Relaxed surfaces of Ti4NiBi2 (I4/mcm)

Miller indices refer to the conventional cell with roughly a = 10.7 Å, c = 4.8 Å. A slab's termination, or an adsorbate's site, needn't be the most stable one. Unless it was free, the lattice is the bulk crystal's, which may come from another functional.

A (001) slab with O added as an adsorbate (16 Bi, 8 Ni, 1 O and 32 Ti atoms), relaxed in RPBE with the first 29 atoms held:
57
Lattice="10.7892 0 0 0 10.7892 0 0 0 24.3859" pbc="T T F"
Ni 5.395 5.395 6.145
Bi 7.127 1.756 7.025
Bi 1.756 3.662 7.025
Bi 9.034 7.127 7.025
Bi 3.662 9.034 7.025
Ti 2.178 0.785 7.543
Ti 10.005 2.178 7.543
Ti 4.661 3.346 7.46
Ti 7.443 4.661 7.46
Ti 3.346 6.128 7.46
Ti 6.128 7.443 7.46
Ti 0.785 8.611 7.543
Ti 8.611 10.005 7.543
Ni 0 0 8.349
Ni 5.395 5.395 8.652
Ti 8.658 0.923 9.727
Bi 3.979 1.454 9.722
Ti 0.923 2.131 9.727
Bi 9.335 3.979 9.722
Bi 1.454 6.81 9.722
Ti 9.867 8.658 9.727
Bi 6.81 9.335 9.722
Ti 2.131 9.867 9.727
Ti 6.347 3.277 9.805
Ti 3.277 4.443 9.805
Ti 7.512 6.347 9.805
Ti 4.443 7.512 9.805
Ni 0 0 10.851
Ni 5.395 5.395 11.035
Ti 2.143 0.932 12.1
Ti 9.871 2.124 12.09
Bi 9.34 6.87 12.148
Ti 0.961 8.679 12.08
Bi 3.944 9.374 12.115
Ti 8.696 9.845 12.084
Bi 6.869 1.438 12.17
Ti 4.482 3.279 12.161
Bi 1.447 3.91 12.159
Ti 7.539 4.51 12.169
Ti 3.258 6.337 12.163
Ti 6.303 7.559 12.183
Ni 0.05 0.005 13.25
Ni 5.403 5.445 13.534
Ti 6.201 3.257 14.344
Ti 8.777 0.767 14.435
Ti 0.782 2.036 14.435
Ti 3.275 4.689 14.371
Ti 7.536 6.245 14.357
Ti 10.109 8.796 14.436
Ti 4.495 7.747 14.52
Bi 1.443 6.885 14.59
Ti 2.242 9.954 14.649
Bi 3.669 1.814 14.884
Bi 9.069 3.66 14.864
Bi 7.203 9.109 14.875
O 3.593 9.027 15.511
Ni 0.048 0.017 15.752

A (001) slab with O added as an adsorbate (16 Bi, 8 Ni, 1 O and 32 Ti atoms), relaxed in RPBE with the first 29 atoms held:
57
Lattice="10.7892 0 0 0 10.7892 0 0 0 24.3859" pbc="T T F"
Ni 5.395 5.395 6.145
Bi 7.127 1.756 7.025
Bi 1.756 3.662 7.025
Bi 9.034 7.127 7.025
Bi 3.662 9.034 7.025
Ti 2.178 0.785 7.543
Ti 10.005 2.178 7.543
Ti 4.661 3.346 7.46
Ti 7.443 4.661 7.46
Ti 3.346 6.128 7.46
Ti 6.128 7.443 7.46
Ti 0.785 8.611 7.543
Ti 8.611 10.005 7.543
Ni 0 0 8.349
Ni 5.395 5.395 8.652
Ti 8.658 0.923 9.727
Bi 3.979 1.454 9.722
Ti 0.923 2.131 9.727
Bi 9.335 3.979 9.722
Bi 1.454 6.81 9.722
Ti 9.867 8.658 9.727
Bi 6.81 9.335 9.722
Ti 2.131 9.867 9.727
Ti 6.347 3.277 9.805
Ti 3.277 4.443 9.805
Ti 7.512 6.347 9.805
Ti 4.443 7.512 9.805
Ni 0 0 10.851
Ni 5.395 5.395 11.035
Ti 2.129 0.925 12.102
Ti 9.864 2.13 12.103
Ti 0.924 8.66 12.103
Ti 8.66 9.864 12.103
Ti 4.478 3.25 12.18
Ti 7.539 4.477 12.18
Ti 3.251 6.312 12.18
Ti 6.312 7.538 12.18
Bi 6.853 1.469 12.268
Bi 1.471 3.936 12.27
Bi 9.321 6.853 12.268
Bi 3.936 9.319 12.269
Ni 10.788 0 13.233
Ni 5.396 5.393 13.261
Ti 8.766 0.705 14.5
Ti 0.704 2.021 14.5
Ti 10.084 8.767 14.5
Ti 2.021 10.085 14.499
Ti 6.058 3.417 14.597
Ti 3.422 4.733 14.601
Ti 7.373 6.055 14.596
Ti 4.736 7.369 14.598
Bi 3.627 1.791 14.88
Bi 8.999 3.627 14.885
Bi 1.793 7.163 14.881
Bi 7.163 8.996 14.885
O 5.399 5.393 15.192
Ni -0.001 -0.001 15.814

A (001) slab (16 Bi, 8 Ni and 32 Ti atoms), relaxed in RPBE with the first 29 atoms held:
56
Lattice="10.7892 0 0 0 10.7892 0 0 0 24.3859" pbc="T T F"
Ni 5.395 5.395 6.145
Bi 7.127 1.756 7.025
Bi 1.756 3.662 7.025
Bi 9.034 7.127 7.025
Bi 3.662 9.034 7.025
Ti 2.178 0.785 7.543
Ti 10.005 2.178 7.543
Ti 4.661 3.346 7.46
Ti 7.443 4.661 7.46
Ti 3.346 6.128 7.46
Ti 6.128 7.443 7.46
Ti 0.785 8.611 7.543
Ti 8.611 10.005 7.543
Ni 0 0 8.349
Ni 5.395 5.395 8.652
Ti 8.658 0.923 9.727
Bi 3.979 1.454 9.722
Ti 0.923 2.131 9.727
Bi 9.335 3.979 9.722
Bi 1.454 6.81 9.722
Ti 9.867 8.658 9.727
Bi 6.81 9.335 9.722
Ti 2.131 9.867 9.727
Ti 6.347 3.277 9.805
Ti 3.277 4.443 9.805
Ti 7.512 6.347 9.805
Ti 4.443 7.512 9.805
Ni 0 0 10.851
Ni 5.395 5.395 11.035
Ti 2.116 0.953 12.08
Ti 9.837 2.115 12.081
Ti 0.952 8.673 12.081
Ti 8.674 9.836 12.082
Bi 6.849 1.415 12.163
Ti 4.473 3.263 12.158
Bi 1.415 3.941 12.164
Ti 7.525 4.472 12.159
Ti 3.263 6.317 12.158
Bi 9.375 6.846 12.164
Ti 6.317 7.524 12.158
Bi 3.94 9.373 12.162
Ni 0.001 0 13.236
Ni 5.394 5.394 13.538
Ti 6.179 3.217 14.342
Ti 3.219 4.608 14.342
Ti 7.571 6.179 14.343
Ti 4.609 7.571 14.341
Ti 8.741 0.73 14.43
Ti 0.731 2.047 14.428
Ti 10.057 8.739 14.429
Ti 2.048 10.054 14.427
Bi 3.639 1.732 14.862
Bi 9.055 3.637 14.862
Bi 1.732 7.148 14.861
Bi 7.15 9.055 14.861
Ni 10.788 10.788 15.746
